Relaxed point defects in Li2Mo3S4 (P1)

Each is one defect in a periodic cell, named by the atoms that it adds and removes. Nearby atoms may have rearranged, and its site needn't be the most stable one. Unless it was free, the lattice is the bulk crystal's, which may come from another functional.

One interstitial S atom (Li12Mo18S25, charge +4), loosely relaxed in r2SCAN:
55
Lattice="7.2171 -6.6339 -0.0946 7.194 0.7328 -6.7135 5.6677 5.9861 6.6247" pbc="T T T"
Li 10.241 -1.959 -6.474
S 8.47 -0.534 -5.077
S 11.401 -2.942 -4.63
S 14.764 -4.036 -4.059
Mo 10.668 -0.516 -3.897
Mo 12.362 -4.946 -3.553
Mo 11.798 1.777 -3.498
Mo 8.267 0.483 -2.807
Mo 10.128 -3.86 -2.647
Mo 9.608 2.909 -2.614
Li 13.82 -2.397 -2.43
S 5.89 -0.443 -2.404
Li 7.192 -2.511 -2.265
S 12.577 -0.27 -2.336
S 9.55 -1.551 -2.223
S 16.046 -1.402 -1.83
Mo 3.853 0.595 -1.405
S 12.216 -3.852 -1.293
Mo 10.437 0.635 -1.295
S 11.646 2.784 -1.224
S 8.438 2.051 -0.775
S 8.939 -4.928 -0.74
S 15.143 1.804 -0.708
S 8.419 -0.654 -0.29
Li 6.406 0.865 -0.185
Li 7.213 -6.536 -0.099
Li 9.909 -2.716 0.04
Li 13.366 0.285 0.01
Li 9.372 4.241 0.266
S 17.937 -0.146 0.912
Li 6.376 -3.293 0.965
Li 13.036 -2.992 1.028
S 4.543 -0.099 1.002
S 11.256 -0.205 1.054
Li 12.509 3.545 1.098
S 14.661 -1.264 1.482
Mo 15.807 0.933 1.643
Mo 9.065 0.854 1.671
Mo 2.42 0.922 1.79
S 10.845 -3.598 2.047
S 7.832 -1.432 1.966
S 10.26 2.977 2.079
S 13.727 1.935 2.605
S 7.022 1.912 2.676
Mo 10.057 -1.314 2.892
Mo 9.554 5.364 2.864
Mo 11.31 1.046 3.153
Mo 14.525 -0.176 3.687
Mo 7.787 -0.16 3.895
Mo 9.082 2.135 4.077
S 12.113 -1.054 4.231
Li 6.144 3.486 4.375
S 8.317 4.481 4.85
Mo 10.073 -0.023 5.221
S 11.159 2.151 5.366

One interstitial S atom (Li12Mo18S25, charge -2), relaxed in r2SCAN:
55
Lattice="7.2171 -6.6339 -0.0946 7.194 0.7328 -6.7135 5.6677 5.9861 6.6247" pbc="T T T"
Li 14.341 -5.754 -6.735
Li 10.154 -1.997 -6.366
S 8.425 -0.589 -5.07
S 11.353 -2.905 -4.496
S 14.697 -4.02 -4.054
Mo 10.559 -0.518 -3.772
Mo 12.31 -4.975 -3.457
Mo 11.762 1.824 -3.53
Mo 8.33 0.527 -2.85
Li 13.754 -2.306 -2.63
Mo 9.542 2.884 -2.589
Mo 10.113 -3.843 -2.492
S 12.586 -0.161 -2.489
S 5.917 -0.448 -2.311
Li 7.245 -2.489 -2.188
S 16.083 -1.395 -1.952
S 9.406 -1.438 -1.735
Mo 10.558 0.74 -1.444
Mo 3.802 0.537 -1.314
S 11.647 2.943 -1.289
S 12.154 -4.098 -1.229
S 8.398 1.74 -0.684
S 15.11 1.742 -0.684
S 8.905 -4.898 -0.629
S 13.456 -1.932 -0.436
Li 11.119 -2.137 -0.104
Li 6.675 0.075 -0.052
Li 13.328 0.294 -0.014
Li 8.471 4.051 0.23
Li 6.387 -3.237 1.044
S 17.845 -0.149 0.96
S 11.16 0.026 0.989
Li 5.8 2.964 1.018
S 4.5 -0.171 1.061
Li 12.365 3.614 1.069
S 7.918 -1.262 1.587
S 14.607 -1.183 1.769
Mo 2.351 0.918 1.792
Mo 15.752 0.948 1.777
Mo 9.048 0.972 1.753
S 10.76 -3.567 1.979
S 10.22 3.087 2.09
S 6.996 1.95 2.73
S 13.702 2.006 2.7
Mo 10.055 -1.212 2.839
Mo 9.483 5.374 2.977
Mo 11.269 1.115 3.186
Mo 7.816 -0.162 3.789
Mo 14.5 -0.126 3.844
Mo 9.041 2.158 4.117
Li 6.055 3.588 4.213
S 12.082 -0.988 4.252
S 8.225 4.436 4.944
Mo 10.036 -0.03 5.221
S 11.128 2.176 5.443

One interstitial S atom (Li12Mo18S25, charge -4), loosely relaxed in r2SCAN:
55
Lattice="7.2171 -6.6339 -0.0946 7.194 0.7328 -6.7135 5.6677 5.9861 6.6247" pbc="T T T"
Li 14.541 -5.661 -6.567
S 8.641 -0.555 -5.034
S 11.18 -3.021 -4.87
Mo 9.853 1.608 -4.752
S 14.818 -4.036 -4.183
Mo 12.292 -4.87 -3.75
Mo 10.678 -0.554 -3.492
Mo 11.81 1.706 -3.134
Li 13.735 -2.186 -2.85
Mo 10.036 -3.729 -2.836
Mo 8.289 0.568 -2.815
S 5.879 -0.34 -2.486
Li 7.142 -2.476 -2.355
Mo 9.507 2.856 -2.448
S 16.003 -1.415 -1.867
S 12.426 -0.289 -1.847
S 9.208 -1.465 -1.734
S 12.161 -3.58 -1.62
Mo 3.845 0.824 -1.613
Mo 10.345 0.71 -1.185
S 11.524 2.906 -0.993
S 8.924 -4.795 -0.857
S 15.053 1.713 -0.85
S 8.148 1.801 -0.603
Li 6.668 -0.329 0.04
Li 10.082 -2.765 0.151
Li 13.266 0.531 0.194
Li 9.101 3.997 0.255
Li 3.86 -1.711 0.387
S 4.601 0.586 0.544
Li 5.99 2.568 0.625
S 17.894 -0.205 0.812
Li 6.358 -3.413 1.025
S 11.274 -0.153 1.116
Li 12.448 3.803 1.131
S 8.355 -1.374 1.443
S 14.539 -1.33 1.45
Mo 15.705 0.893 1.519
Mo 9.17 0.916 1.728
S 5.676 -1.472 2.109
S 10.285 3.063 2.124
S 3.778 3.022 2.385
S 13.648 2.008 2.456
S 7.02 1.878 2.744
Mo 9.466 5.402 2.809
Mo 10.192 -1.259 2.946
Mo 11.327 1.089 3.217
Mo 14.475 -0.102 3.617
Mo 7.878 -0.228 3.664
Mo 9.057 2.145 4.084
Li 6.078 3.519 4.278
S 12.166 -0.991 4.386
S 8.303 4.562 4.861
Mo 10.031 -0.018 5.233
S 11.13 2.216 5.42

One interstitial S atom (Li12Mo18S25, charge +1, atomic moments summing to 0.9 μB), relaxed in r2SCAN:
55
Lattice="7.2171 -6.6339 -0.0946 7.194 0.7328 -6.7135 5.6677 5.9861 6.6247" pbc="T T T"
Li 10.095 -1.934 -6.432
S 8.422 -0.638 -5.064
Mo 9.577 1.562 -4.893
S 11.324 -2.941 -4.709
S 14.752 -4.084 -4.11
Mo 10.554 -0.612 -3.757
Mo 12.338 -4.928 -3.635
Mo 11.798 1.733 -3.476
Li 14.092 -2.135 -2.94
Mo 8.314 0.466 -2.846
Mo 10.128 -3.801 -2.689
Mo 9.545 2.785 -2.531
Li 7.163 -2.471 -2.417
S 5.915 -0.379 -2.363
S 12.63 -0.29 -2.428
S 12.342 -3.323 -1.845
S 9.33 -1.507 -1.779
S 16.049 -1.44 -1.81
Mo 10.554 0.603 -1.415
Mo 3.91 0.635 -1.346
S 11.647 2.799 -1.231
S 9.009 -4.928 -0.729
S 8.454 1.621 -0.652
S 15.133 1.764 -0.744
Li 7.204 -6.472 -0.068
Li 13.352 0.218 -0.088
Li 6.646 0.125 -0.014
S 5.356 2.279 -0.019
Li 9.589 -2.704 0.264
Li 8.943 3.869 0.288
Li 6.339 -3.271 0.935
S 17.906 -0.197 0.876
S 11.211 -0.232 0.986
Li 12.443 3.508 1.027
S 4.508 -0.286 1.124
S 14.676 -1.264 1.486
Li 12.742 -2.595 1.563
S 7.909 -1.332 1.608
Mo 15.783 0.914 1.624
Mo 9.08 0.888 1.748
S 10.309 3.008 2.084
S 10.724 -3.67 2.17
S 13.726 1.916 2.57
S 7.055 1.937 2.736
Mo 10.05 -1.299 2.889
Mo 9.557 5.381 2.881
Mo 11.328 0.995 3.135
Mo 14.57 -0.16 3.708
Mo 7.845 -0.173 3.816
Mo 9.135 2.117 4.088
S 12.146 -1.106 4.231
Li 6.232 3.4 4.551
S 8.398 4.525 4.898
Mo 10.087 -0.068 5.214
S 11.242 2.103 5.356

One interstitial S atom (Li12Mo18S25, charge -1, atomic moments summing to 0.8 μB), loosely relaxed in r2SCAN:
55
Lattice="7.2171 -6.6339 -0.0946 7.194 0.7328 -6.7135 5.6677 5.9861 6.6247" pbc="T T T"
Li 10.123 -1.926 -6.422
S 8.435 -0.547 -5.1
S 11.319 -2.854 -4.593
S 14.721 -3.972 -4.053
Mo 10.558 -0.508 -3.785
Mo 12.309 -4.889 -3.562
Mo 11.777 1.803 -3.466
Mo 8.325 0.547 -2.878
Mo 10.091 -3.763 -2.598
Mo 9.551 2.88 -2.553
S 5.911 -0.359 -2.379
S 12.588 -0.271 -2.431
Li 7.19 -2.449 -2.286
Li 13.921 -2.339 -2.312
S 9.352 -1.429 -1.77
S 16.09 -1.379 -1.846
S 12.164 -3.842 -1.429
Mo 3.846 0.666 -1.378
Mo 10.533 0.709 -1.431
S 5.466 -3.759 -1.197
S 11.642 2.908 -1.247
S 8.96 -4.849 -0.673
S 8.377 1.697 -0.68
S 15.073 1.792 -0.706
Li 6.768 -0.133 -0.124
Li 13.324 0.123 -0.121
Li 7.177 -6.426 -0.035
S 13.428 -2.28 0.041
Li 10.926 -2.204 0.028
Li 8.604 3.901 0.314
S 17.858 -0.096 0.914
Li 5.526 2.321 0.924
S 4.542 -0.11 1.044
S 11.153 0 1.011
Li 6.388 -3.206 1.083
Li 12.399 3.588 1.059
S 7.935 -1.275 1.633
S 14.63 -1.103 1.674
Mo 15.742 1.011 1.689
Mo 2.373 0.948 1.804
Mo 9.034 0.967 1.768
S 10.786 -3.57 2.086
S 10.216 3.106 2.083
S 13.677 2.032 2.64
S 6.989 1.945 2.754
Mo 10.052 -1.2 2.888
Mo 9.501 5.442 2.915
Mo 11.26 1.133 3.184
Mo 7.812 -0.144 3.818
Mo 14.502 -0.067 3.786
Mo 9.038 2.191 4.116
Li 6.059 3.603 4.242
S 12.095 -0.949 4.273
S 8.285 4.542 4.907
Mo 10.036 0.022 5.241

One interstitial S atom (Li12Mo18S25, charge -3, atomic moments summing to 0.8 μB), loosely relaxed in r2SCAN:
55
Lattice="7.2171 -6.6339 -0.0946 7.194 0.7328 -6.7135 5.6677 5.9861 6.6247" pbc="T T T"
Li 14.511 -5.681 -6.59
S 8.632 -0.563 -5.05
S 11.173 -3.014 -4.851
S 14.801 -4.015 -4.169
Mo 12.288 -4.865 -3.735
Mo 10.651 -0.599 -3.504
Mo 11.819 1.699 -3.172
Mo 10.036 -3.735 -2.805
Li 13.726 -2.184 -2.837
Mo 8.305 0.563 -2.848
S 5.895 -0.315 -2.456
Mo 9.527 2.858 -2.483
Li 7.125 -2.471 -2.364
S 16.013 -1.425 -1.875
S 12.423 -0.3 -1.877
S 9.198 -1.457 -1.733
S 12.163 -3.58 -1.608
Mo 3.856 0.825 -1.579
Mo 10.371 0.702 -1.214
S 11.544 2.896 -1.042
S 8.934 -4.81 -0.807
S 15.054 1.701 -0.843
S 8.174 1.798 -0.63
Li 10.081 -2.74 0.149
Li 6.657 -0.303 0.056
Li 13.29 0.473 0.186
Li 9.093 4.006 0.26
Li 3.853 -1.705 0.385
S 4.593 0.605 0.596
Li 6.006 2.6 0.636
S 17.887 -0.202 0.825
Li 6.349 -3.39 1.02
S 11.269 -0.138 1.096
Li 12.466 3.771 1.108
S 8.341 -1.366 1.439
S 14.553 -1.333 1.483
Mo 15.702 0.895 1.546
Mo 9.159 0.924 1.73
Mo 2.585 0.905 1.906
S 5.657 -1.446 2.109
S 10.297 3.067 2.122
S 3.757 3.023 2.363
S 13.651 1.991 2.482
S 7.032 1.884 2.744
Mo 9.484 5.406 2.834
Mo 10.189 -1.252 2.93
Mo 11.323 1.087 3.212
Mo 7.876 -0.232 3.664
Mo 14.49 -0.112 3.651
Mo 9.061 2.137 4.091
Li 6.085 3.521 4.277
S 12.166 -0.994 4.371
S 8.322 4.556 4.879
Mo 10.033 -0.029 5.229
S 11.137 2.197 5.423

Li in place of one Mo atom (Li13Mo17S24, charge +1), loosely relaxed in r2SCAN:
54
Lattice="7.2171 -6.6339 -0.0946 7.194 0.7328 -6.7135 5.6677 5.9861 6.6247" pbc="T T T"
Li 10.225 -1.901 -6.459
S 8.412 -0.572 -5.056
Mo 9.567 1.622 -4.897
S 11.321 -2.871 -4.576
S 14.732 -3.983 -4.048
Mo 10.535 -0.509 -3.762
Mo 12.323 -4.884 -3.511
Mo 8.31 0.547 -2.851
Mo 10.092 -3.812 -2.601
Mo 9.591 2.83 -2.584
Li 7.136 -2.458 -2.368
Li 13.803 -2.389 -2.36
S 12.594 -0.287 -2.449
S 5.925 -0.34 -2.33
S 16.042 -1.439 -1.931
S 9.338 -1.437 -1.8
Mo 3.844 0.634 -1.375
Mo 10.529 0.687 -1.426
S 12.164 -3.801 -1.263
S 11.62 2.866 -1.227
S 15.135 1.764 -0.768
S 8.93 -4.951 -0.704
S 8.397 1.768 -0.678
Li 7.162 -6.522 -0.121
Li 13.38 0.208 -0.139
Li 6.614 0.241 0.057
Li 9.683 -2.674 0.225
Li 9.273 4.08 0.227
S 17.92 -0.093 0.924
Li 6.334 -3.171 1.044
S 4.439 -0.178 1.03
S 11.238 -0.156 0.952
Li 12.491 3.474 1.012
Li 5.811 3.507 1.111
S 7.95 -1.27 1.513
S 14.67 -1.244 1.474
Mo 9.128 0.937 1.704
Mo 15.787 0.975 1.666
S 10.843 -3.641 2.095
S 10.347 3.059 2.099
S 7.119 1.949 2.635
S 13.727 1.967 2.596
Mo 10.07 -1.278 2.823
Mo 9.557 5.422 2.893
Mo 11.34 1.028 3.132
Li 5.002 1.107 3.161
Mo 7.839 -0.169 3.733
Mo 14.526 -0.15 3.698
Mo 9.128 2.136 4.051
S 12.124 -1.078 4.206
Li 6.151 3.467 4.332
S 8.324 4.496 4.847
Mo 10.066 -0.052 5.184
S 11.202 2.115 5.386

Li in place of one Mo atom (Li13Mo17S24, charge -1, atomic moments summing to 1.7 μB), loosely relaxed in r2SCAN:
54
Lattice="7.2171 -6.6339 -0.0946 7.194 0.7328 -6.7135 5.6677 5.9861 6.6247" pbc="T T T"
Li 10.257 -1.834 -6.443
S 8.404 -0.594 -5.078
Mo 9.548 1.635 -4.895
S 11.345 -2.896 -4.588
S 14.713 -3.992 -4.043
Mo 10.527 -0.561 -3.776
Mo 12.325 -4.91 -3.518
Mo 8.312 0.523 -2.86
Mo 10.104 -3.817 -2.611
Mo 9.596 2.798 -2.595
Li 7.165 -2.443 -2.364
S 12.618 -0.325 -2.437
Li 13.842 -2.406 -2.337
S 5.902 -0.373 -2.332
S 16.054 -1.42 -1.911
S 9.337 -1.453 -1.78
Mo 3.836 0.617 -1.382
Mo 10.524 0.694 -1.439
S 12.176 -3.825 -1.267
S 11.643 2.906 -1.201
S 15.134 1.784 -0.762
S 8.928 -4.923 -0.721
S 8.383 1.751 -0.686
Li 13.363 0.208 -0.19
Li 7.192 -6.507 -0.07
Li 6.593 0.252 0.056
Li 9.673 -2.676 0.246
Li 9.321 4.032 0.182
S 17.91 -0.106 0.918
S 4.437 -0.169 1.006
S 11.26 -0.128 0.97
Li 12.502 3.479 0.995
Li 6.345 -3.176 1.071
Li 5.785 3.486 1.125
S 7.956 -1.265 1.52
S 14.658 -1.246 1.458
Mo 9.137 0.942 1.703
Mo 15.789 0.97 1.66
S 10.854 -3.599 2.1
S 10.342 3.063 2.096
S 7.108 1.947 2.631
S 13.732 1.982 2.596
Mo 10.081 -1.256 2.831
Mo 9.539 5.41 2.885
Mo 11.339 1.047 3.145
Li 4.955 1.08 3.177
Mo 7.846 -0.155 3.742
Mo 14.522 -0.14 3.685
Mo 9.12 2.149 4.049
S 12.126 -1.052 4.228
Li 6.099 3.455 4.31
S 8.291 4.491 4.839
Mo 10.064 -0.031 5.19
S 11.2 2.151 5.395

Li in place of one Mo atom (Li13Mo17S24, charge -3), loosely relaxed in r2SCAN:
54
Lattice="7.2171 -6.6339 -0.0946 7.194 0.7328 -6.7135 5.6677 5.9861 6.6247" pbc="T T T"
Li 14.411 -5.725 -6.659
S 8.404 -0.638 -5.077
Mo 9.563 1.6 -4.907
S 11.336 -2.908 -4.604
S 14.69 -4.025 -4.092
Mo 10.522 -0.568 -3.755
Mo 12.306 -4.936 -3.543
Li 12.033 1.734 -3.496
Mo 8.304 0.51 -2.87
Mo 10.102 -3.812 -2.625
Mo 9.565 2.808 -2.613
S 5.866 -0.401 -2.355
S 12.646 -0.41 -2.417
Li 13.911 -2.479 -2.304
Li 7.165 -2.446 -2.338
S 16.056 -1.428 -1.891
S 9.293 -1.474 -1.754
Mo 10.513 0.666 -1.456
Mo 3.824 0.593 -1.39
S 12.176 -3.856 -1.288
S 11.649 2.908 -1.185
S 15.107 1.776 -0.775
S 8.916 -4.896 -0.717
S 8.37 1.75 -0.698
Li 13.324 0.225 -0.225
Li 6.592 0.265 0.04
Li 9.731 3.994 0.024
Li 9.624 -2.727 0.257
Li 3.289 -2.328 0.259
S 17.869 -0.137 0.894
S 4.456 -0.195 0.975
S 11.257 -0.109 0.977
Li 12.544 3.476 1.004
Li 6.344 -3.217 1.084
Li 5.773 3.476 1.094
S 7.947 -1.28 1.517
S 14.6 -1.237 1.474
Mo 15.762 0.967 1.65
Mo 9.119 0.934 1.692
S 10.858 -3.585 2.089
S 10.312 3.058 2.09
S 7.06 1.908 2.625
S 13.715 1.995 2.603
Mo 10.08 -1.255 2.826
Mo 9.489 5.395 2.873
Mo 11.312 1.06 3.149
Mo 7.83 -0.173 3.74
Mo 14.495 -0.122 3.688
Mo 9.074 2.144 4.042
Li 6.002 3.458 4.238
S 12.111 -1.024 4.256
S 8.229 4.478 4.818
Mo 10.04 -0.023 5.186
S 11.157 2.18 5.407

Li in place of one Mo atom (Li13Mo17S24, charge -2, atomic moments summing to 0.9 μB), loosely relaxed in r2SCAN:
54
Lattice="7.2171 -6.6339 -0.0946 7.194 0.7328 -6.7135 5.6677 5.9861 6.6247" pbc="T T T"
Li 14.392 -5.753 -6.707
S 8.415 -0.624 -5.085
S 11.323 -2.906 -4.595
S 14.68 -4.006 -4.07
Mo 10.529 -0.551 -3.744
Mo 12.303 -4.925 -3.532
Mo 8.303 0.522 -2.874
Mo 10.092 -3.822 -2.615
Mo 9.58 2.795 -2.628
S 12.644 -0.408 -2.409
Li 13.881 -2.467 -2.297
Li 7.145 -2.448 -2.349
S 5.875 -0.384 -2.342
S 16.045 -1.434 -1.905
S 9.296 -1.47 -1.775
Mo 3.813 0.605 -1.386
Mo 10.514 0.648 -1.438
S 12.163 -3.852 -1.275
S 11.645 2.876 -1.217
S 15.106 1.772 -0.772
S 8.905 -4.906 -0.729
S 8.386 1.755 -0.694
Li 13.347 0.188 -0.203
Li 6.588 0.276 0.045
Li 9.726 4.017 0.034
Li 9.617 -2.708 0.252
Li 3.286 -2.348 0.258
S 17.876 -0.128 0.901
S 4.439 -0.184 1.011
S 11.259 -0.121 0.984
Li 12.564 3.447 0.989
Li 6.334 -3.19 1.093
Li 5.779 3.484 1.107
S 7.945 -1.271 1.51
S 14.617 -1.246 1.474
Mo 9.123 0.938 1.701
Mo 15.761 0.963 1.653
Mo 2.32 0.894 1.771
S 10.841 -3.587 2.075
S 10.325 3.059 2.095
S 7.073 1.918 2.623
S 13.713 1.983 2.607
Mo 10.074 -1.259 2.826
Mo 9.5 5.4 2.879
Li 4.9 1.024 3.187
Mo 11.316 1.054 3.153
Mo 7.832 -0.174 3.739
Mo 14.493 -0.136 3.686
Mo 9.082 2.142 4.047
S 12.107 -1.042 4.245
Li 6.027 3.454 4.247
S 8.243 4.481 4.821
Mo 10.038 -0.032 5.185
S 11.159 2.165 5.41

Li in place of one S atom (Li13Mo18S23, charge +1), loosely relaxed in r2SCAN:
54
Lattice="7.2171 -6.6339 -0.0946 7.194 0.7328 -6.7135 5.6677 5.9861 6.6247" pbc="T T T"
Li 10.411 -1.846 -6.519
S 8.533 -0.607 -5.136
S 11.409 -2.929 -4.637
S 14.803 -4.036 -4.105
Mo 10.636 -0.59 -3.802
Mo 12.385 -4.952 -3.591
Mo 11.859 1.719 -3.511
Mo 8.386 0.489 -2.918
Mo 10.179 -3.84 -2.665
Li 13.868 -2.446 -2.569
Mo 9.63 2.807 -2.589
Li 7.258 -2.452 -2.475
S 5.959 -0.414 -2.438
S 12.688 -0.357 -2.381
S 9.407 -1.497 -1.816
Mo 10.6 0.627 -1.457
Mo 3.914 0.6 -1.45
S 12.268 -3.859 -1.347
S 11.719 2.833 -1.268
S 9.018 -4.955 -0.768
S 15.243 1.779 -0.782
S 8.455 1.669 -0.731
Li 16.258 -1.526 -0.413
Li 7.278 -6.446 -0.112
Li 6.697 0.079 -0.066
Li 13.126 1.044 0.043
Li 9.455 -2.762 0.263
Li 12.398 -2.29 0.636
S 17.974 -0.183 0.812
S 11.238 -0.204 0.93
Li 12.109 4.151 0.902
Li 6.368 -3.259 0.971
S 4.568 -0.21 1.012
Li 7.922 3.17 1.059
S 14.635 -1.212 1.37
S 7.965 -1.379 1.628
Mo 15.844 0.956 1.608
Mo 9.109 0.815 1.709
Mo 2.458 0.867 1.773
S 10.274 2.985 1.964
S 10.868 -3.637 2.081
S 13.776 1.954 2.532
S 7.033 1.841 2.674
Mo 9.565 5.37 2.825
Mo 10.101 -1.307 2.915
Mo 11.352 1.037 3.077
Mo 14.576 -0.144 3.644
Mo 7.935 -0.236 3.823
Mo 9.135 2.127 4.014
S 12.183 -1.03 4.205
Li 6.149 3.492 4.239
S 8.349 4.482 4.792
Mo 10.149 -0.006 5.144
S 11.256 2.226 5.291

Li in place of one S atom (Li13Mo18S23, charge -1), loosely relaxed in r2SCAN:
54
Lattice="7.2171 -6.6339 -0.0946 7.194 0.7328 -6.7135 5.6677 5.9861 6.6247" pbc="T T T"
Li 10.208 -1.903 -6.443
S 8.454 -0.625 -5.171
S 11.346 -2.894 -4.578
S 14.718 -4.004 -4.186
Mo 10.541 -0.522 -3.777
Mo 12.343 -4.92 -3.539
Mo 11.766 1.775 -3.501
Mo 8.309 0.594 -2.938
Mo 9.486 2.862 -2.668
Mo 10.137 -3.81 -2.604
Li 13.737 -2.346 -2.636
Li 7.137 -2.45 -2.418
S 5.932 -0.364 -2.341
S 12.541 -0.282 -2.325
S 15.941 -1.486 -1.821
S 9.27 -1.42 -1.817
Mo 3.876 0.637 -1.384
Mo 10.352 0.749 -1.413
S 12.301 -3.838 -1.273
S 11.567 2.893 -1.258
S 8.954 -4.912 -0.741
S 15.064 1.803 -0.722
Li 7.91 2.351 -0.439
Li 7.215 -6.512 -0.082
Li 6.798 -0.13 -0.051
Li 13.297 0.182 -0.049
Li 10.079 4.363 0.031
Li 9.729 -2.498 0.219
S 17.906 -0.099 0.909
Li 6.326 -3.277 0.976
S 11.133 -0.201 0.989
Li 12.619 3.323 0.999
Li 12.93 -2.993 1.144
S 4.552 -0.185 1.058
S 14.647 -1.245 1.496
S 7.886 -1.371 1.645
Mo 9.039 0.848 1.732
Mo 2.403 0.89 1.727
Mo 15.788 0.965 1.674
S 10.819 -3.607 1.99
S 10.256 3.006 2.02
S 7.007 1.92 2.635
S 13.724 1.95 2.635
Mo 10.016 -1.31 2.918
Mo 9.537 5.398 2.887
Mo 11.269 1.018 3.145
Mo 14.538 -0.145 3.712
Mo 7.77 -0.188 3.819
Mo 9.052 2.134 4.054
S 12.099 -1.06 4.256
Li 6.146 3.454 4.393
S 8.322 4.502 4.86
Mo 10.004 -0.034 5.2
S 11.149 2.156 5.367

Li in place of one S atom (Li13Mo18S23, charge -3), loosely relaxed in r2SCAN:
54
Lattice="7.2171 -6.6339 -0.0946 7.194 0.7328 -6.7135 5.6677 5.9861 6.6247" pbc="T T T"
Li 10.203 -1.912 -6.435
S 8.489 -0.619 -5.205
S 11.369 -2.894 -4.592
S 14.75 -4.008 -4.182
Mo 10.582 -0.526 -3.787
Mo 12.38 -4.918 -3.545
Mo 11.785 1.779 -3.486
Mo 8.294 0.531 -2.962
Mo 10.168 -3.806 -2.615
Li 13.824 -2.326 -2.591
Mo 9.495 2.864 -2.637
Li 7.178 -2.443 -2.433
S 5.959 -0.356 -2.355
S 12.581 -0.281 -2.321
S 16.018 -1.456 -1.861
S 9.294 -1.425 -1.807
Mo 3.929 0.657 -1.381
Mo 10.338 0.766 -1.411
S 12.348 -3.799 -1.283
S 11.553 2.906 -1.231
S 8.987 -4.893 -0.741
S 15.104 1.793 -0.721
Li 7.63 1.998 -0.742
Li 7.224 -6.484 -0.062
Li 6.799 -0.356 -0.138
Li 13.299 0.215 -0.064
Li 9.721 -2.534 0.23
Li 9.483 4.017 0.172
S 17.917 -0.131 0.904
Li 6.348 -3.28 1.032
S 11.174 -0.149 0.982
Li 12.523 3.446 1.014
S 4.614 -0.159 1.056
Li 5.831 3.493 1.187
S 14.663 -1.254 1.473
S 7.941 -1.34 1.628
Mo 2.441 0.901 1.722
Mo 9.087 0.905 1.729
Mo 15.812 0.962 1.667
S 10.871 -3.593 2.002
S 10.326 3.043 2.115
S 13.755 1.975 2.616
S 7.046 1.928 2.685
Mo 10.072 -1.276 2.904
Mo 9.556 5.389 2.875
Mo 11.331 1.028 3.155
Mo 14.577 -0.129 3.71
Mo 7.817 -0.176 3.808
Mo 9.106 2.148 4.081
S 12.143 -1.061 4.257
Li 6.164 3.45 4.425
S 8.362 4.519 4.88
Mo 10.051 -0.045 5.199
S 11.209 2.157 5.392

Li in place of one S atom (Li13Mo18S23, charge -2, atomic moments summing to 0.7 μB), loosely relaxed in r2SCAN:
54
Lattice="7.2171 -6.6339 -0.0946 7.194 0.7328 -6.7135 5.6677 5.9861 6.6247" pbc="T T T"
Li 10.198 -1.891 -6.432
S 8.439 -0.617 -5.157
S 11.336 -2.89 -4.578
S 14.725 -4.002 -4.169
Mo 10.539 -0.522 -3.776
Mo 12.337 -4.924 -3.535
Mo 11.776 1.771 -3.507
Mo 8.281 0.584 -2.911
Mo 10.129 -3.807 -2.601
Li 13.745 -2.347 -2.635
Mo 9.506 2.867 -2.649
Li 7.142 -2.435 -2.409
S 5.909 -0.369 -2.358
S 12.549 -0.286 -2.331
S 15.947 -1.485 -1.831
S 9.277 -1.41 -1.802
Mo 3.873 0.637 -1.385
Mo 10.372 0.764 -1.402
S 12.283 -3.826 -1.28
S 11.589 2.902 -1.255
S 8.946 -4.911 -0.738
S 15.062 1.801 -0.724
Li 7.922 2.272 -0.487
Li 7.205 -6.508 -0.067
Li 6.798 -0.149 -0.086
Li 13.297 0.181 -0.064
Li 10.046 4.335 0.039
Li 9.735 -2.498 0.223
S 17.889 -0.105 0.906
Li 6.324 -3.273 1.002
S 4.565 -0.183 1.045
S 11.151 -0.191 0.991
Li 12.615 3.341 1
Li 12.938 -3.016 1.115
S 14.623 -1.243 1.492
S 7.898 -1.364 1.63
Mo 2.402 0.893 1.73
Mo 9.059 0.861 1.728
Mo 15.775 0.965 1.674
S 10.83 -3.607 1.992
S 10.27 3.008 2.039
S 7.02 1.923 2.624
S 13.716 1.962 2.64
Mo 10.024 -1.305 2.917
Mo 9.518 5.389 2.881
Mo 11.281 1.019 3.153
Mo 14.531 -0.141 3.713
Mo 7.777 -0.183 3.807
Mo 9.058 2.138 4.055
S 12.099 -1.064 4.267
Li 6.149 3.456 4.377
S 8.315 4.502 4.869
Mo 10.002 -0.036 5.201
S 11.151 2.159 5.378

Mo in place of one Li atom (Li11Mo19S24, charge +1, atomic moments summing to 1.8 μB), loosely relaxed in r2SCAN:
54
Lattice="7.2171 -6.6339 -0.0946 7.194 0.7328 -6.7135 5.6677 5.9861 6.6247" pbc="T T T"
Li 10.15 -1.926 -6.451
S 8.43 -0.544 -5.106
S 11.321 -2.898 -4.638
S 14.744 -3.945 -4.056
Mo 10.561 -0.548 -3.82
Mo 12.318 -4.865 -3.536
Mo 11.838 1.738 -3.52
Mo 8.33 0.571 -2.885
Mo 10.089 -3.782 -2.655
Mo 9.602 2.868 -2.569
S 12.631 -0.368 -2.466
Li 7.071 -2.43 -2.447
Li 13.882 -2.442 -2.345
S 5.923 -0.304 -2.335
S 9.271 -1.452 -1.913
S 16.053 -1.42 -1.842
Mo 10.57 0.662 -1.478
Mo 3.854 0.685 -1.38
S 11.7 2.833 -1.272
S 12.15 -3.722 -1.196
S 15.112 1.763 -0.781
S 8.957 -4.833 -0.687
S 8.457 1.749 -0.683
Li 13.433 0.107 -0.166
Li 7.207 -6.474 -0.06
Li 6.657 0.219 0
Mo 10.124 -2.432 0.157
Li 9.186 4.029 0.275
S 11.215 -0.25 0.874
S 17.918 -0.096 0.937
Li 6.373 -3.212 1.004
S 4.506 -0.165 1.021
Li 12.527 3.509 0.987
Li 5.869 3.48 1.139
S 8.04 -1.337 1.421
S 14.657 -1.269 1.515
Mo 15.78 0.951 1.648
Mo 9.129 0.901 1.714
Mo 2.405 0.925 1.797
S 10.887 -3.625 2.141
S 10.349 3.042 2.093
S 7.061 1.903 2.644
S 13.708 1.949 2.571
Mo 10.087 -1.291 2.904
Mo 9.558 5.429 2.911
Mo 11.326 1.007 3.154
Mo 7.866 -0.193 3.748
Mo 14.537 -0.123 3.716
Mo 9.107 2.131 4.051
S 12.132 -1.054 4.273
Li 6.194 3.476 4.361
S 8.344 4.52 4.875
Mo 10.068 -0.026 5.228
S 11.187 2.151 5.359
